Relaxed crystal structures

DyNi2Ge2 (I4/mmm), relaxed in r2SCAN:
{"group": "I4/mmm", "cell": {"a": 4.038, "c": 9.689}, "sites": [["Dy", "2a", 0, 0, 0], ["Ni", "4d", 0, 0.5, 0.25], ["Ge", "4e", 0, 0, 0.3706]]}

CeNi2Ge2 (P4/nmm), no spin, relaxed in r2SCAN:
{"group": "P4/nmm", "origin": 2, "cell": {"a": 4.122, "c": 9.526}, "sites": [["Ce", "2c", 0.25, 0.25, 0.7544], ["Ni", "2a", 0.75, 0.25, 0], ["Ge", "2c", 0.25, 0.25, 0.1287], ["Ge", "2b", 0.75, 0.25, 0.5], ["Ni", "2c", 0.25, 0.25, 0.3762]]}

TiV2Ru5Ge2 (R-3m), relaxed in r2SCAN:
{"group": "R-3m", "cell": {"a": 4.235, "c": 26.108}, "sites": [["Ti", "3a", 0, 0, 0], ["Ru", "6c", 0, 0, 0.0999], ["V", "6c", 0, 0, 0.1982], ["Ru", "6c", 0, 0, 0.299], ["Ge", "6c", 0, 0, 0.4003], ["Ru", "3b", 0, 0, 0.5]]}

TiV2Fe5Ge2 (R-3m), relaxed in r2SCAN:
{"group": "R-3m", "cell": {"a": 4.079, "c": 25.193}, "sites": [["Ti", "3a", 0, 0, 0], ["Fe", "6c", 0, 0, 0.1038], ["V", "6c", 0, 0, 0.203], ["Fe", "6c", 0, 0, 0.2985], ["Ge", "6c", 0, 0, 0.3992], ["Fe", "3b", 0, 0, 0.5]]}

Ti3Ru4PtGe2 (R-3m), relaxed in r2SCAN:
{"group": "R-3m", "cell": {"a": 4.322, "c": 26.391}, "sites": [["Ti", "3a", 0, 0, 0], ["Ru", "6c", 0, 0, 0.1], ["Ti", "6c", 0, 0, 0.2033], ["Ru", "6c", 0, 0, 0.3004], ["Ge", "6c", 0, 0, 0.3987], ["Pt", "3b", 0, 0, 0.5]]}

Ti3Ru5Ge2 (R-3m), relaxed in r2SCAN:
{"group": "R-3m", "cell": {"a": 4.279, "c": 26.299}, "sites": [["Ti", "3a", 0, 0, 0], ["Ru", "6c", 0, 0, 0.1005], ["Ti", "6c", 0, 0, 0.202], ["Ru", "6c", 0, 0, 0.3003], ["Ge", "6c", 0, 0, 0.4002], ["Ru", "3b", 0, 0, 0.5]]}

TiNb2Ru5Ge2 (R-3m), relaxed in r2SCAN:
{"group": "R-3m", "cell": {"a": 4.325, "c": 26.837}, "sites": [["Ti", "3a", 0, 0, 0], ["Ru", "6c", 0, 0, 0.096], ["Nb", "6c", 0, 0, 0.2009], ["Ru", "6c", 0, 0, 0.3008], ["Ge", "6c", 0, 0, 0.3983], ["Ru", "3b", 0, 0, 0.5]]}

HfV2Ru5Ge2 (R-3m), relaxed in r2SCAN:
{"group": "R-3m", "cell": {"a": 4.285, "c": 26.498}, "sites": [["Hf", "3a", 0, 0, 0], ["Ru", "6c", 0, 0, 0.1019], ["V", "6c", 0, 0, 0.1978], ["Ru", "6c", 0, 0, 0.2967], ["Ge", "6c", 0, 0, 0.4024], ["Ru", "3b", 0, 0, 0.5]]}

ZrV2Ru5Ge2 (R-3m), relaxed in r2SCAN:
{"group": "R-3m", "cell": {"a": 4.292, "c": 26.558}, "sites": [["Zr", "3a", 0, 0, 0], ["Ru", "6c", 0, 0, 0.1022], ["V", "6c", 0, 0, 0.1977], ["Ru", "6c", 0, 0, 0.2962], ["Ge", "6c", 0, 0, 0.4026], ["Ru", "3b", 0, 0, 0.5]]}

V3ReRu4Ge2 (R-3m), relaxed in r2SCAN:
{"group": "R-3m", "cell": {"a": 4.216, "c": 26.173}, "sites": [["V", "3a", 0, 0, 0], ["Ru", "6c", 0, 0, 0.0989], ["V", "6c", 0, 0, 0.1993], ["Ru", "6c", 0, 0, 0.2997], ["Ge", "6c", 0, 0, 0.3993], ["Re", "3b", 0, 0, 0.5]]}

TiV2Ru5Ge2 (R3m), relaxed in r2SCAN:
{"group": "R3m", "cell": {"a": 4.246, "c": 26.08}, "sites": [["V", "3a", 0, 0, 0], ["Ru", "3a", 0, 0, 0.0998], ["Ti", "3a", 0, 0, 0.2009], ["Ru", "3a", 0, 0, 0.3004], ["Ge", "3a", 0, 0, 0.3995], ["Ru", "3a", 0, 0, 0.4986], ["Ge", "3a", 0, 0, 0.6001], ["Ru", "3a", 0, 0, 0.7004], ["V", "3a", 0, 0, 0.7985], ["Ru", "3a", 0, 0, 0.8997]]}

TiV2Ru5Ge2 (P4/nmm), relaxed in r2SCAN:
{"group": "P4/nmm", "origin": 2, "cell": {"a": 4.255, "c": 14.952}, "sites": [["V", "2c", 0.25, 0.25, 0.001], ["V", "2c", 0.25, 0.25, 0.1959], ["Ge", "2c", 0.25, 0.25, 0.3989], ["Ti", "2c", 0.25, 0.25, 0.6016], ["Ge", "2c", 0.25, 0.25, 0.8009], ["Ru", "4f", 0.75, 0.25, 0.0981], ["Ru", "4f", 0.75, 0.25, 0.2972], ["Ru", "2b", 0.75, 0.25, 0.5]]}

TiV2Ru5Ge2 (P4/mbm), relaxed in r2SCAN:
{"group": "P4/mbm", "cell": {"a": 9.664, "c": 3.154}, "sites": [["Ti", "2a", 0, 0, 0], ["V", "4g", 0.1726, 0.6726, 0], ["Ge", "4g", 0.6336, 0.1336, 0], ["Ru", "2c", 0, 0.5, 0.5], ["Ru", "8j", 0.0501, 0.2018, 0.5]]}

TiV2Ru5Ge2 (I4/mmm), relaxed in r2SCAN:
{"group": "I4/mmm", "cell": {"a": 4.248, "c": 30.006}, "sites": [["V", "2a", 0, 0, 0], ["V", "2b", 0, 0, 0.5], ["V", "4e", 0, 0, 0.0987], ["Ge", "4e", 0, 0, 0.1997], ["Ti", "4e", 0, 0, 0.3008], ["Ge", "4e", 0, 0, 0.4005], ["Ru", "8g", 0, 0.5, 0.0495], ["Ru", "8g", 0, 0.5, 0.1488], ["Ru", "4d", 0, 0.5, 0.25]]}
